Relaxed structures from a DFT study of Zn on W's site at the top of the slip by 1/2[11-1] on (112) in W (Im-3m)

They can include metastable forms and reference structures, such as a clean host or a free molecule. Learned potentials proposed many of the starting structures, and made any amorphous part.

A guest at one site (W101Zn), relaxed in r2SCAN with the slip held:
102
Lattice="0 -8.9631 0 8.2331 4.4815 0 0.6495 -2.2408 22.1807" pbc="T T T"
W 0.915 -6.723 0.552
W 3.659 -6.722 0.551
W 0.916 -2.241 0.551
W 3.659 -2.242 0.551
W 6.402 -2.241 0.55
W 6.404 2.241 0.551
W 1.829 -4.481 1.846
W 4.575 -4.481 1.849
W 7.317 -4.482 1.847
W 1.83 -0.001 1.847
W 4.573 0 1.846
W 7.319 0 1.846
W 2.745 -6.722 3.143
W 2.745 -2.241 3.143
W 5.489 -2.238 3.143
W 8.233 -2.241 3.14
W 5.489 2.239 3.142
W 8.232 2.241 3.14
W 0.912 -8.963 4.434
W 0.915 -4.482 4.441
W 3.659 -4.482 4.434
W 6.406 -4.481 4.444
W 3.659 0 4.431
W 6.403 0 4.434
W 1.83 -6.719 5.732
W 4.574 -6.721 5.735
W 1.83 -2.244 5.732
W 4.574 -2.242 5.734
W 7.318 -2.242 5.73
W 7.318 2.242 5.731
W 2.747 -4.481 7.02
W 5.471 -4.48 7.015
W 8.25 -4.482 7.027
W 2.747 0 7.006
W 5.488 -0.001 7.008
W 8.228 0 7.01
W 3.644 -6.753 8.339
W 0.923 -6.704 8.328
W 0.921 -2.258 8.328
W 3.64 -2.211 8.338
W 6.414 -2.245 8.306
W 6.413 2.245 8.305
Zn 1.806 -8.962 9.515
W 1.855 -4.484 9.592
W 4.601 -4.481 9.607
W 7.291 -4.48 9.585
W 4.62 -0.002 9.579
W 7.27 0 9.6
W 1.551 -6.774 11.048
W 1.55 -2.192 11.046
W 4.308 -6.696 11.114
W 4.315 -2.267 11.113
W 7.062 -2.258 11.092
W 7.066 2.261 11.092
W 2.472 -8.964 12.333
W 2.48 -4.481 12.379
W 5.222 -4.481 12.399
W 7.956 -4.481 12.413
W 5.217 0 12.358
W 7.994 0.001 12.365
W 0.653 -6.723 13.67
W 3.39 -6.725 13.677
W 6.138 -6.729 13.683
W 0.653 -2.24 13.671
W 3.391 -2.238 13.676
W 6.138 -2.234 13.684
W 4.303 0 14.945
W 1.565 -8.963 14.955
W 1.565 -4.481 14.953
W 4.31 -4.483 14.963
W 7.054 -4.481 14.967
W 7.055 0 14.951
W 2.479 -6.722 16.253
W 5.223 -6.723 16.255
W 2.479 -2.241 16.252
W 5.223 -2.24 16.254
W 7.969 -2.239 16.256
W 7.969 2.239 16.256
W 0.651 -8.963 17.548
W 3.394 -8.963 17.548
W 0.649 -4.481 17.548
W 3.392 -4.482 17.549
W 6.138 0 17.547
W 6.138 -4.482 17.553
W 1.564 -6.723 18.845
W 4.308 -6.723 18.844
W 7.054 -6.722 18.846
W 1.564 -2.241 18.845
W 4.309 -2.24 18.845
W 7.053 -2.241 18.845
W 2.479 -8.962 20.139
W 2.479 -4.481 20.14
W 5.222 -4.483 20.139
W 7.969 -4.482 20.141
W 5.224 0.001 20.139
W 7.968 0 20.139
W 0.649 -6.722 21.435
W 3.394 -6.722 21.436
W 6.138 -6.723 21.435
W 0.651 -2.241 21.436
W 3.393 -2.24 21.436
W 6.138 -2.241 21.437

A guest at one site (W101Zn), relaxed in r2SCAN with the slip held:
102
Lattice="0 -8.9631 0 8.2331 4.4815 0 0.6495 -2.2408 22.1807" pbc="T T T"
W 3.659 -6.722 0.549
W 6.402 -2.241 0.55
W 0.917 -6.723 0.552
W 0.913 -2.241 0.55
W 3.659 -2.24 0.551
W 6.405 2.241 0.552
W 1.83 -4.481 1.845
W 4.573 -4.484 1.844
W 7.319 -4.481 1.844
W 1.829 0 1.845
W 4.574 0.002 1.845
W 7.318 0 1.844
W 2.742 -6.722 3.141
W 2.744 -2.241 3.138
W 5.495 -2.241 3.146
W 8.23 -2.241 3.136
W 5.488 2.241 3.139
W 8.233 2.24 3.143
W 0.914 -8.967 4.434
W 0.913 -4.478 4.433
W 3.662 -4.478 4.428
W 6.402 -4.479 4.432
W 3.663 -0.004 4.428
W 6.401 -0.003 4.433
W 1.833 -6.723 5.705
W 4.574 -6.722 5.727
W 1.832 -2.24 5.729
W 4.559 -2.241 5.728
W 7.306 2.241 5.724
W 7.341 -2.241 5.757
W 2.737 -4.506 7.01
W 5.493 -4.477 7.002
W 8.236 -4.488 7.015
W 2.738 0.024 7.01
W 5.493 -0.005 7.002
W 8.236 0.007 7.014
Zn 0.93 -6.724 8.322
W 3.679 -6.721 8.302
W 0.917 -2.241 8.3
W 3.662 -2.242 8.306
W 6.37 -2.24 8.302
W 6.398 2.241 8.311
W 1.859 -8.985 9.599
W 1.857 -4.463 9.599
W 4.548 -4.473 9.599
W 7.317 -4.441 9.564
W 4.551 -0.005 9.598
W 7.313 -0.041 9.567
W 1.569 -6.723 11.042
W 4.309 -6.722 11.097
W 1.563 -2.241 11.107
W 4.307 -2.239 11.1
W 7.025 -2.239 11.121
W 7.079 2.239 11.069
W 2.475 -8.958 12.373
W 2.477 -4.487 12.371
W 5.225 -4.489 12.391
W 7.969 -4.481 12.382
W 5.225 0.008 12.391
W 7.97 0 12.383
W 0.652 -6.722 13.673
W 3.388 -6.722 13.669
W 6.143 -6.722 13.674
W 0.651 -2.242 13.683
W 3.393 -2.241 13.684
W 6.136 -2.24 13.686
W 1.563 -8.961 14.961
W 1.564 -4.484 14.963
W 4.309 -4.481 14.962
W 7.055 -4.483 14.963
W 4.308 0.001 14.961
W 7.054 0 14.965
W 2.479 -6.722 16.253
W 5.223 -6.722 16.254
W 2.48 -2.241 16.256
W 5.224 -2.242 16.258
W 7.968 -2.241 16.255
W 7.967 2.241 16.256
W 0.65 -8.963 17.551
W 3.394 -8.963 17.552
W 0.65 -4.482 17.551
W 3.394 -4.482 17.553
W 6.138 -4.482 17.552
W 6.137 0.001 17.552
W 1.564 -6.722 18.845
W 4.308 -6.722 18.846
W 7.053 -6.723 18.845
W 1.564 -2.241 18.845
W 4.309 -2.241 18.847
W 7.054 -2.24 18.846
W 2.478 -8.963 20.141
W 2.479 -4.482 20.141
W 5.224 -4.482 20.141
W 7.969 -4.482 20.142
W 5.223 0 20.143
W 7.968 0.001 20.141
W 0.649 -6.722 21.437
W 3.394 -6.721 21.435
W 6.139 -6.722 21.435
W 0.65 -2.241 21.436
W 3.394 -2.242 21.434
W 6.138 -2.24 21.435

A guest at one site (W101Zn), relaxed in r2SCAN with the slip held:
102
Lattice="0 -8.9631 0 8.2331 4.4815 0 0.6495 -2.2408 22.1807" pbc="T T T"
W 0.915 -6.722 0.55
W 3.66 -6.722 0.552
W 0.915 -2.24 0.55
W 3.659 -2.241 0.552
W 6.403 -2.239 0.551
W 6.403 2.238 0.55
W 1.828 -4.482 1.846
W 4.574 -4.482 1.844
W 1.828 0 1.841
W 4.573 0 1.845
W 7.317 0 1.847
W 7.324 -4.481 1.853
W 2.744 -6.721 3.136
W 2.745 -2.243 3.136
W 5.492 -2.244 3.135
W 8.23 -2.244 3.134
W 5.492 2.244 3.135
W 8.23 2.244 3.134
W 0.909 -4.481 4.428
W 3.663 -4.482 4.429
W 6.385 -4.481 4.437
W 3.663 0 4.412
W 6.406 0 4.431
W 0.928 -8.964 4.461
W 4.565 -6.75 5.739
W 1.831 -6.697 5.715
W 1.832 -2.264 5.714
W 4.565 -2.214 5.738
W 7.326 -2.245 5.723
W 7.325 2.244 5.723
W 2.747 -4.482 7.003
W 5.488 -4.481 7.008
W 8.205 -4.481 6.998
Zn 2.74 0 6.991
W 5.519 -0.001 7.007
W 8.234 0 7.012
W 0.924 -6.746 8.277
W 3.657 -6.71 8.316
W 3.657 -2.253 8.314
W 0.923 -2.217 8.279
W 6.396 -2.238 8.312
W 6.396 2.239 8.312
W 1.825 -8.961 9.583
W 1.841 -4.483 9.589
W 4.583 -4.481 9.597
W 7.33 -4.48 9.596
W 4.529 -0.002 9.551
W 7.336 -0.001 9.591
W 1.558 -6.734 11.086
W 4.317 -6.729 11.093
W 1.561 -2.231 11.087
W 4.321 -2.234 11.094
W 7.048 -2.244 11.104
W 7.047 2.246 11.101
W 2.474 -8.964 12.377
W 2.483 -4.482 12.373
W 5.223 -4.481 12.392
W 7.969 -4.482 12.392
W 5.221 0.001 12.374
W 7.97 0 12.382
W 0.65 -6.721 13.683
W 3.393 -6.723 13.679
W 6.138 -6.723 13.687
W 0.65 -2.242 13.682
W 3.395 -2.24 13.679
W 6.138 -2.24 13.687
W 1.564 -8.963 14.964
W 1.566 -4.481 14.962
W 4.309 -4.481 14.965
W 7.054 -4.482 14.965
W 4.307 0 14.963
W 7.052 0.001 14.961
W 2.478 -6.722 16.258
W 5.223 -6.722 16.257
W 2.478 -2.242 16.258
W 5.224 -2.24 16.258
W 7.968 -2.241 16.26
W 7.969 2.24 16.26
W 0.65 -8.963 17.553
W 3.394 -8.962 17.552
W 0.65 -4.482 17.551
W 3.394 -4.482 17.552
W 6.138 -4.482 17.554
W 6.138 0.001 17.553
W 1.565 -6.722 18.848
W 4.308 -6.723 18.848
W 7.053 -6.723 18.847
W 1.565 -2.241 18.848
W 4.308 -2.241 18.848
W 7.053 -2.241 18.848
W 2.479 -8.964 20.143
W 2.479 -4.481 20.142
W 5.224 -4.483 20.141
W 7.968 -4.481 20.142
W 5.223 0.001 20.141
W 7.968 0 20.142
W 0.65 -6.722 21.438
W 3.394 -6.722 21.438
W 6.138 -6.722 21.439
W 0.647 -2.241 21.438
W 3.395 -2.241 21.438
W 6.138 -2.241 21.438

A guest at one site (W101Zn), relaxed in r2SCAN with the slip held:
102
Lattice="0 -8.9631 0 8.2331 4.4815 0 0.6495 -2.2408 22.1807" pbc="T T T"
Zn 0.915 -6.723 0.549
W 3.685 -6.723 0.549
W 0.915 -2.241 0.548
W 3.666 -2.241 0.542
W 6.378 -2.24 0.548
W 6.396 2.241 0.554
W 1.83 -4.458 1.849
W 4.562 -4.483 1.844
W 7.329 -4.454 1.825
W 1.83 -0.024 1.848
W 4.563 0.002 1.844
W 7.329 -0.027 1.825
W 2.726 -6.722 3.104
W 2.748 -2.241 3.133
W 5.488 -2.241 3.132
W 5.508 2.24 3.127
W 8.23 2.241 3.134
W 8.232 -2.24 3.154
W 0.915 -8.966 4.426
W 0.915 -4.479 4.426
W 3.662 -4.485 4.428
W 6.4 -4.485 4.427
W 3.662 0.004 4.428
W 6.401 0.004 4.427
W 1.833 -6.723 5.723
W 4.568 -6.722 5.71
W 1.83 -2.241 5.716
W 4.576 -2.241 5.716
W 7.319 -2.241 5.715
W 7.317 2.241 5.719
W 2.744 -4.482 6.998
W 5.489 -4.478 7
W 8.233 -4.481 6.999
W 2.745 0 6.999
W 5.489 -0.002 7
W 8.233 -0.001 6.998
W 0.916 -6.723 8.294
W 3.664 -6.722 8.297
W 0.913 -2.241 8.299
W 3.656 -2.241 8.3
W 6.403 -2.241 8.301
W 6.403 2.241 8.296
W 1.83 -8.962 9.587
W 1.829 -4.482 9.588
W 4.572 -4.481 9.588
W 7.319 -4.483 9.591
W 4.577 -0.002 9.59
W 7.317 0.002 9.588
W 1.56 -6.721 11.097
W 4.307 -6.72 11.096
W 1.567 -2.242 11.097
W 4.311 -2.242 11.096
W 7.051 -2.239 11.098
W 7.056 2.238 11.096
W 2.48 -8.963 12.386
W 2.478 -4.481 12.388
W 5.225 -4.482 12.386
W 7.968 -4.481 12.388
W 5.221 0 12.39
W 7.968 0.001 12.389
W 0.649 -6.723 13.688
W 3.394 -6.72 13.686
W 6.138 -6.723 13.687
W 0.65 -2.24 13.687
W 3.395 -2.243 13.686
W 6.137 -2.24 13.688
W 1.567 -8.963 14.969
W 1.563 -4.482 14.968
W 4.309 -4.482 14.97
W 7.052 -4.481 14.97
W 4.308 0 14.967
W 7.053 0 14.968
W 2.479 -6.722 16.264
W 5.223 -6.725 16.262
W 2.479 -2.241 16.264
W 5.223 -2.238 16.263
W 7.968 -2.242 16.263
W 7.969 2.242 16.263
W 0.646 -8.963 17.554
W 3.392 -8.963 17.559
W 0.649 -4.481 17.56
W 3.394 -4.482 17.556
W 6.144 -4.482 17.566
W 6.138 0 17.56
W 1.564 -6.719 18.85
W 4.312 -6.719 18.848
W 7.049 -6.718 18.847
W 1.564 -2.245 18.85
W 4.312 -2.244 18.848
W 7.05 -2.245 18.848
W 2.479 -8.963 20.122
W 2.483 -4.481 20.141
W 5.224 0 20.144
W 7.964 0 20.144
W 5.204 -4.481 20.15
W 7.985 -4.481 20.172
W 0.65 -6.7 21.429
W 6.149 -6.722 21.432
W 0.651 -2.263 21.428
W 6.149 -2.242 21.431
W 3.383 -6.75 21.451
W 3.382 -2.213 21.452

A guest at one site (W101Zn), relaxed in r2SCAN with the slip held:
102
Lattice="0 -8.9631 0 8.2331 4.4815 0 0.6495 -2.2408 22.1807" pbc="T T T"
W 6.415 -2.213 0.532
W 6.415 2.213 0.531
W 0.915 -6.746 0.554
W 3.648 -6.721 0.551
W 0.914 -2.218 0.555
W 3.648 -2.242 0.551
W 1.812 -4.482 1.81
W 4.594 -4.481 1.833
W 7.315 -4.482 1.84
W 1.833 0 1.839
W 4.572 0 1.838
W 7.317 0 1.86
W 2.748 -6.718 3.134
W 2.748 -2.245 3.135
W 5.485 -2.245 3.134
W 8.233 -2.244 3.133
W 5.485 2.244 3.133
W 8.234 2.245 3.133
W 0.916 -8.963 4.422
W 0.917 -4.482 4.428
W 3.653 -4.481 4.416
W 6.403 -4.481 4.425
W 3.66 0 4.422
W 6.406 0 4.422
W 1.829 -6.721 5.72
W 4.574 -6.725 5.72
W 1.829 -2.242 5.72
W 4.575 -2.238 5.72
W 7.318 -2.241 5.719
W 7.318 2.241 5.719
W 2.747 -4.482 6.998
W 5.489 -4.481 6.998
W 8.234 -4.481 7
W 2.744 0 7
W 5.489 0 7.001
W 8.231 0 6.998
W 0.915 -6.723 8.299
W 3.66 -6.722 8.301
W 0.916 -2.241 8.299
W 3.657 -2.241 8.301
W 6.403 -2.243 8.302
W 6.403 2.243 8.302
W 1.831 -8.962 9.589
W 1.829 -4.483 9.589
W 4.569 -4.48 9.59
W 7.318 -4.481 9.59
W 4.576 -0.001 9.587
W 7.321 0 9.588
W 1.562 -6.723 11.1
W 4.306 -6.721 11.101
W 1.564 -2.241 11.099
W 4.314 -2.242 11.099
W 7.054 -2.24 11.099
W 7.051 2.24 11.099
W 2.479 -8.966 12.386
W 2.479 -4.48 12.386
W 5.225 -4.481 12.388
W 7.967 -4.481 12.389
W 5.223 0 12.388
W 7.967 0.001 12.389
W 0.652 -6.722 13.69
W 3.394 -6.722 13.688
W 6.139 -6.722 13.688
W 0.649 -2.241 13.688
W 3.394 -2.241 13.691
W 6.136 -2.24 13.691
W 1.564 -8.963 14.969
W 1.564 -4.481 14.969
W 4.308 -4.484 14.968
W 7.053 -4.481 14.969
W 4.308 0.003 14.968
W 7.053 -0.001 14.969
W 2.477 -6.722 16.266
W 5.223 -6.722 16.266
W 2.48 -2.241 16.263
W 5.23 -2.241 16.272
W 7.965 -2.241 16.26
W 7.967 2.241 16.266
W 0.649 -8.967 17.556
W 3.398 -8.967 17.555
W 0.649 -4.478 17.556
W 3.397 -4.477 17.555
W 6.135 -4.477 17.554
W 6.135 -0.004 17.554
W 1.566 -6.722 18.829
W 4.31 -6.723 18.85
W 7.049 -6.723 18.85
W 1.568 -2.241 18.848
W 4.288 -2.241 18.856
W 7.07 -2.24 18.878
W 5.235 -4.48 20.138
W 7.969 -4.504 20.133
W 5.234 -0.001 20.138
W 7.967 0.023 20.134
W 2.467 -8.936 20.157
W 2.468 -4.51 20.157
Zn 0.649 -6.722 21.434
W 3.419 -6.723 21.434
W 6.131 -6.722 21.441
W 0.649 -2.241 21.434
W 3.401 -2.241 21.428
W 6.113 -2.241 21.435
